Relaxed structures from a DFT study of Hf(OMe)4 adsorbed on amorphous SiO2 with 4.1 Si-CH3 per nm²

They can include metastable forms and reference structures, such as a clean host or a free molecule. Learned potentials proposed many of the starting structures, and made any amorphous part.

A slab (C10H36HfO58Si29), relaxed in r2SCAN+rVV10 with the first 34 atoms held:
134
Lattice="12.0481 0 0 -0.1842 12.0409 0 0 0 35" pbc="T T F"
H 6.495 8.504 5
H 1.397 2.37 5.221
H 5.891 4.253 5.189
H 11.44 11.547 5.236
O 0.269 11.591 5.618
O 0.771 2.226 5.933
O 8.161 3.645 6.092
H 10.633 4.226 6.212
Si 6.606 3.958 6.436
Si 6.571 8.685 6.449
Si 0.771 0.764 6.654
O 7.192 10.182 6.744
H 2.94 4.14 6.884
Si 9.444 3.98 7.027
O 5.941 2.668 7.147
O 7.549 7.546 7.092
O 5.076 8.57 7.086
O 2.237 0.405 7.21
O 6.488 5.182 7.481
O 9.145 0.083 7.704
O 11.695 0.874 7.784
O 9.067 5.368 7.81
O 3.884 10.753 7.875
O 9.703 2.679 7.951
Si 7.654 6.183 7.968
Si 7.948 10.878 8
Si 3.326 0.06 8.346
Si 10.2 1.178 8.301
Si 4.285 9.267 8.312
O 8.806 9.659 8.647
O 2.967 8.441 8.835
O 6.863 11.426 9.101
O 5.329 9.28 9.562
O 2.308 11.819 9.685
Si 2.947 4.304 8.328
O 4.456 1.179 8.661
Si 5.328 2.541 8.662
O 2.793 5.865 8.654
O 1.74 3.434 8.975
O 4.341 3.777 8.972
O 7.391 6.456 9.55
Si 2.868 7.068 9.715
O 6.464 2.643 9.839
O 10.29 1.042 9.901
Si 9.274 9.516 10.188
O 11.634 3.241 10.397
O 10.745 10.116 10.405
Si 1.199 3.298 10.494
O 4.283 7.049 10.531
O 9.128 8.003 10.698
Si 7.128 11.451 10.707
O 8.987 3.151 10.774
O 1.659 6.951 10.771
Si 10.402 2.333 10.875
Si 5.043 8.429 10.936
Si 7.553 2.415 11.018
Si 7.774 7.146 10.968
Si 2.068 0.35 11.121
O 7.903 0.851 11.071
O 1.901 1.964 11.143
O 8.26 10.387 11.085
O 1.567 4.58 11.366
O 6.523 8.067 11.484
O 0.447 11.789 11.483
H 5.982 5.068 11.841
Si 11.456 10.607 11.767
O 5.93 11.194 11.761
H 4.242 4.784 11.884
O 4 9.268 11.879
Si 1.442 6.035 12.169
O 8.126 6.118 12.152
O 2.986 11.824 12.168
O 0.187 9.279 12.259
O 10.759 1.826 12.357
C 5.115 5.021 12.498
O 7.112 2.741 12.551
O -0.078 6.23 12.764
O 10.406 11.241 12.848
Si 3.441 10.431 12.882
O 2.135 7.451 13.089
H 8.981 3.622 13.218
H 5.279 4.209 13.213
H 10.522 4.415 13.191
O 4.96 6.259 13.173
H 2.777 3.237 13.269
Si 1.161 8.741 13.421
Si 6.054 11.194 13.419
Si 10.385 0.711 13.474
H 1.052 3.483 13.61
O 2.197 5.214 13.587
C 9.581 4.353 13.74
Si 8.708 5.982 13.679
H 7.117 9.061 13.743
H 8.354 10.313 13.719
O 2.17 9.938 13.771
O 6.303 0.678 13.937
O 8.847 1.035 13.893
Si 7.42 1.836 13.904
C 2.063 3.812 13.857
O 4.6 10.719 13.945
O 9.854 7.127 14.004
C 7.352 10.076 14.069
Si 11.426 6.798 14.212
Hf 3.589 6.561 14.488
H 0.488 0.734 14.633
O 0.182 8.195 14.59
H 9.788 3.994 14.747
C 11.496 0.891 14.929
H 2.252 3.668 14.919
H 6.6 5.495 14.911
H 6.975 7.215 14.914
C 7.411 6.216 14.977
H 7.342 10.099 15.162
H 11.411 1.885 15.374
H 6.162 3.233 15.44
H 11.802 4.618 15.377
O 3.914 8.193 15.435
C 7.163 2.794 15.452
H 7.879 3.585 15.648
C 11.785 5.671 15.646
H 11.256 0.152 15.697
O 3.856 5.249 15.868
H 7.886 6.12 15.958
H 0.709 5.923 16.078
H 3.18 9.95 16.2
H 7.196 2.083 16.281
H 11.039 5.81 16.433
C 3.918 9.177 16.427
H 4.901 9.653 16.478
H 3.86 3.441 16.848
C 4.05 4.506 17.031
H 5.08 4.61 17.387
H 3.689 8.735 17.403
H 3.376 4.841 17.827

A slab (C10H36HfO58Si29), relaxed in r2SCAN+rVV10 with the first 34 atoms held:
134
Lattice="12.0481 0 0 -0.1842 12.0409 0 0 0 35" pbc="T T F"
H 6.495 8.504 5
H 1.397 2.37 5.221
H 5.891 4.253 5.189
H 11.44 11.547 5.236
O 0.269 11.591 5.618
O 0.771 2.226 5.933
O 8.161 3.645 6.092
H 10.633 4.226 6.212
Si 6.606 3.958 6.436
Si 6.571 8.685 6.449
Si 0.771 0.764 6.654
O 7.192 10.182 6.744
H 2.94 4.14 6.884
Si 9.444 3.98 7.027
O 5.941 2.668 7.147
O 7.549 7.546 7.092
O 5.076 8.57 7.086
O 2.237 0.405 7.21
O 6.488 5.182 7.481
O 9.145 0.083 7.704
O 11.695 0.874 7.784
O 9.067 5.368 7.81
O 3.884 10.753 7.875
O 9.703 2.679 7.951
Si 7.654 6.183 7.968
Si 7.948 10.878 8
Si 3.326 0.06 8.346
Si 10.2 1.178 8.301
Si 4.285 9.267 8.312
O 8.806 9.659 8.647
O 2.967 8.441 8.835
O 6.863 11.426 9.101
O 5.329 9.28 9.562
O 2.308 11.819 9.685
Si 2.997 4.307 8.335
O 2.99 5.901 8.483
O 4.469 1.165 8.66
Si 5.357 2.518 8.668
O 4.364 3.744 8.986
O 1.775 3.634 9.167
O 7.333 6.456 9.528
Si 2.85 7.033 9.598
O 6.509 2.625 9.823
O 10.333 1.082 9.9
Si 9.225 9.484 10.202
O 1.423 6.825 10.344
O 10.704 10.053 10.422
O 11.703 3.274 10.576
O 4.146 7.032 10.587
Si 1.272 3.347 10.682
O 9.046 7.974 10.718
Si 7.105 11.451 10.712
O 9.017 3.136 10.824
Si 10.441 2.329 10.932
Si 4.984 8.4 10.918
Si 7.57 2.403 11.033
Si 7.708 7.085 10.966
Si 2.029 0.329 11.127
O 7.92 0.836 11.062
O 8.207 10.354 11.094
O 1.972 1.964 11.21
O 0.348 11.854 11.357
O 6.425 7.957 11.514
O 1.644 4.602 11.678
Si 11.468 10.601 11.733
O 5.889 11.211 11.749
Si 1.168 6.166 11.811
O 3.971 9.255 11.851
O 8.067 5.983 12.069
O 0.342 9.342 12.153
O 2.813 11.69 12.24
O 10.753 1.758 12.397
O 11.716 6.221 12.44
O 7.065 2.711 12.551
O 1.954 7.206 12.809
Si 3.381 10.324 12.922
O 10.433 11.174 12.861
H 4.021 3.582 13.101
H 10.433 4.317 13.142
H 8.975 3.414 13.287
Si 1.157 8.56 13.313
Si 6.001 11.174 13.411
Si 10.344 0.636 13.494
Si 8.577 5.81 13.62
C 9.52 4.227 13.731
H 7.089 9.039 13.709
H 8.308 10.302 13.712
O 8.781 0.936 13.831
O 2.243 9.618 13.84
O 6.237 0.651 13.941
Si 7.379 1.787 13.901
H 2.542 2.984 13.872
O 4.559 10.666 13.947
C 3.624 3.095 13.998
Si 11.318 6.664 14.002
O 9.719 6.943 14.006
C 7.305 10.053 14.049
H 4.071 2.1 14.08
H 6.312 5.325 14.428
O 0.042 8.069 14.371
H 6.712 7.032 14.611
H 9.796 3.962 14.75
C 7.106 6.02 14.716
H 4.383 7.938 14.661
H 0.387 0.681 14.763
H 0.049 4.435 14.818
C 11.378 0.82 15.002
O 3.912 3.858 15.137
H 7.284 10.06 15.142
C -0.082 5.436 15.229
H 11.258 1.811 15.444
C 7.204 2.698 15.482
H 6.19 3.096 15.56
H 0.89 5.788 15.581
H 7.906 3.505 15.661
C 4.287 8.006 15.75
H 11.109 0.076 15.754
H 7.336 5.861 15.772
H 3.52 8.75 15.975
H 11.319 5.36 16.105
H 5.241 8.357 16.159
H 7.322 1.959 16.279
O 3.944 6.766 16.29
Hf 3.889 4.908 16.741
O 2.277 4.554 17.718
O 5.428 4.463 17.8
H 0.474 3.594 17.907
H 7.443 4.659 18.143
C 1.105 4.322 18.43
H 0.533 5.248 18.549
H 6.729 3.111 18.633
C 6.55 4.19 18.574
H 1.329 3.926 19.426
H 6.422 4.572 19.593

The free adsorbate (C4H12HfO4), relaxed in r2SCAN+rVV10:
21
C4H12HfO4
Hf 0 -0.001 0
C 2.259 -0.336 -2.393
O 1.309 -0.203 -1.385
H 3.074 -0.993 -2.071
H 1.809 -0.764 -3.294
H 2.687 0.638 -2.653
C 0.962 -1.671 2.688
O 0.56 -0.972 1.554
H 1.892 -2.216 2.496
H 1.132 -0.986 3.524
H 0.196 -2.394 2.988
C -2.897 -1.193 -1.061
O -1.683 -0.684 -0.609
H -2.798 -1.583 -2.079
H -3.665 -0.413 -1.066
H -3.24 -2.006 -0.414
C -0.324 3.2 0.766
O -0.184 1.855 0.439
H -1.347 3.54 0.574
H -0.101 3.365 1.825
H 0.358 3.816 0.172
